Relaxed crystal structures

NbRh4Be3 (P4/mmm), relaxed in r2SCAN:
{"group": "P4/mmm", "cell": {"a": 4.052, "c": 5.886}, "sites": [["Nb", "1a", 0, 0, 0], ["Rh", "4i", 0, 0.5, 0.2679], ["Be", "1b", 0, 0, 0.5], ["Be", "1c", 0.5, 0.5, 0], ["Be", "1d", 0.5, 0.5, 0.5]]}

NbRh4Ga3 (P4/mmm), relaxed in r2SCAN:
{"group": "P4/mmm", "cell": {"a": 4.406, "c": 5.875}, "sites": [["Nb", "1a", 0, 0, 0], ["Rh", "4i", 0, 0.5, 0.2555], ["Ga", "1b", 0, 0, 0.5], ["Ga", "1c", 0.5, 0.5, 0], ["Ga", "1d", 0.5, 0.5, 0.5]]}

NbRh4Zn2Ga (P4/mmm), relaxed in r2SCAN:
{"group": "P4/mmm", "cell": {"a": 4.237, "c": 6.212}, "sites": [["Nb", "1a", 0, 0, 0], ["Rh", "4i", 0, 0.5, 0.2572], ["Zn", "1b", 0, 0, 0.5], ["Zn", "1c", 0.5, 0.5, 0], ["Ga", "1d", 0.5, 0.5, 0.5]]}

NbRh4Zn5 (Cmmm), relaxed in r2SCAN:
{"group": "Cmmm", "cell": {"a": 4.278, "b": 15.133, "c": 4.28}, "sites": [["Nb", "2a", 0, 0, 0], ["Zn", "2c", 0.5, 0, 0.5], ["Rh", "4i", 0, 0.3969, 0], ["Rh", "4j", 0, 0.1036, 0.5], ["Zn", "4i", 0, 0.2028, 0], ["Zn", "4j", 0, 0.3, 0.5]]}

Mg5NbRh4 (Cmmm), relaxed in r2SCAN:
{"group": "Cmmm", "cell": {"a": 4.397, "b": 16.807, "c": 4.397}, "sites": [["Nb", "2a", 0, 0, 0], ["Mg", "2c", 0.5, 0, 0.5], ["Rh", "4i", 0, 0.4083, 0], ["Rh", "4j", 0, 0.0917, 0.5], ["Mg", "4i", 0, 0.1857, 0], ["Mg", "4j", 0, 0.3179, 0.5]]}

ScMg4NbRh4 (Cmmm), relaxed in r2SCAN:
{"group": "Cmmm", "cell": {"a": 4.479, "b": 16.655, "c": 4.477}, "sites": [["Nb", "2a", 0, 0, 0], ["Sc", "2c", 0.5, 0, 0.5], ["Rh", "4i", 0, 0.4084, 0], ["Rh", "4j", 0, 0.0916, 0.5], ["Mg", "4i", 0, 0.1866, 0], ["Mg", "4j", 0, 0.3144, 0.5]]}

Mg4TiNbRh4 (Cmmm), relaxed in r2SCAN:
{"group": "Cmmm", "cell": {"a": 4.465, "b": 16.473, "c": 4.46}, "sites": [["Nb", "2a", 0, 0, 0], ["Ti", "2c", 0.5, 0, 0.5], ["Rh", "4i", 0, 0.4113, 0], ["Rh", "4j", 0, 0.0886, 0.5], ["Mg", "4i", 0, 0.1866, 0], ["Mg", "4j", 0, 0.315, 0.5]]}

Mg4NbRh4Al (Cmmm), relaxed in r2SCAN:
{"group": "Cmmm", "cell": {"a": 4.359, "b": 16.893, "c": 4.351}, "sites": [["Nb", "2a", 0, 0, 0], ["Al", "2c", 0.5, 0, 0.5], ["Rh", "4i", 0, 0.4108, 0], ["Rh", "4j", 0, 0.0891, 0.5], ["Mg", "4i", 0, 0.1857, 0], ["Mg", "4j", 0, 0.318, 0.5]]}

Mg4NbRh4Ga (Cmmm), relaxed in r2SCAN:
{"group": "Cmmm", "cell": {"a": 4.356, "b": 16.927, "c": 4.344}, "sites": [["Nb", "2a", 0, 0, 0], ["Ga", "2c", 0.5, 0, 0.5], ["Rh", "4i", 0, 0.4101, 0], ["Rh", "4j", 0, 0.09, 0.5], ["Mg", "4i", 0, 0.1858, 0], ["Mg", "4j", 0, 0.3178, 0.5]]}

Mg4NbRh4Zn (Cmmm), relaxed in r2SCAN:
{"group": "Cmmm", "cell": {"a": 4.347, "b": 16.91, "c": 4.343}, "sites": [["Nb", "2a", 0, 0, 0], ["Zn", "2c", 0.5, 0, 0.5], ["Rh", "4i", 0, 0.4093, 0], ["Rh", "4j", 0, 0.0905, 0.5], ["Mg", "4i", 0, 0.1852, 0], ["Mg", "4j", 0, 0.3194, 0.5]]}

Mg4NbRh4Ga (R-3m), relaxed in r2SCAN:
{"group": "R-3m", "cell": {"a": 4.437, "c": 27.23}, "sites": [["Nb", "3a", 0, 0, 0], ["Ga", "3b", 0, 0, 0.5], ["Rh", "6c", 0, 0, 0.0971], ["Mg", "6c", 0, 0, 0.203], ["Rh", "6c", 0, 0, 0.3023], ["Mg", "6c", 0, 0, 0.3998]]}

ScMg4Rh4Ga (R-3m), relaxed in r2SCAN:
{"group": "R-3m", "cell": {"a": 4.441, "c": 27.221}, "sites": [["Sc", "3a", 0, 0, 0], ["Ga", "3b", 0, 0, 0.5], ["Rh", "6c", 0, 0, 0.1026], ["Mg", "6c", 0, 0, 0.2032], ["Rh", "6c", 0, 0, 0.2994], ["Mg", "6c", 0, 0, 0.3986]]}

Mg4NbRh4Ga (Amm2), relaxed in r2SCAN:
{"group": "Amm2", "cell": {"a": 4.365, "b": 4.382, "c": 16.422}, "sites": [["Nb", "2a", 0, 0, 0], ["Mg", "2b", 0.5, 0, 0.4981], ["Rh", "2a", 0, 0, 0.4011], ["Rh", "2a", 0, 0, 0.5926], ["Rh", "2b", 0.5, 0, 0.0905], ["Rh", "2b", 0.5, 0, 0.8999], ["Mg", "2a", 0, 0, 0.1898], ["Mg", "2a", 0, 0, 0.8087], ["Ga", "2b", 0.5, 0, 0.3171], ["Mg", "2b", 0.5, 0, 0.6855]]}

Mg4NbRh4Ga (Amm2), relaxed in r2SCAN:
{"group": "Amm2", "cell": {"a": 4.406, "b": 4.39, "c": 16.144}, "sites": [["Nb", "2a", 0, 0, 0], ["Mg", "2b", 0.5, 0, 0.4991], ["Rh", "2a", 0, 0, 0.4017], ["Rh", "2a", 0, 0, 0.5926], ["Rh", "2b", 0.5, 0, 0.0943], ["Rh", "2b", 0.5, 0, 0.9019], ["Mg", "2a", 0, 0, 0.1918], ["Ga", "2a", 0, 0, 0.8137], ["Mg", "2b", 0.5, 0, 0.3117], ["Mg", "2b", 0.5, 0, 0.6879]]}
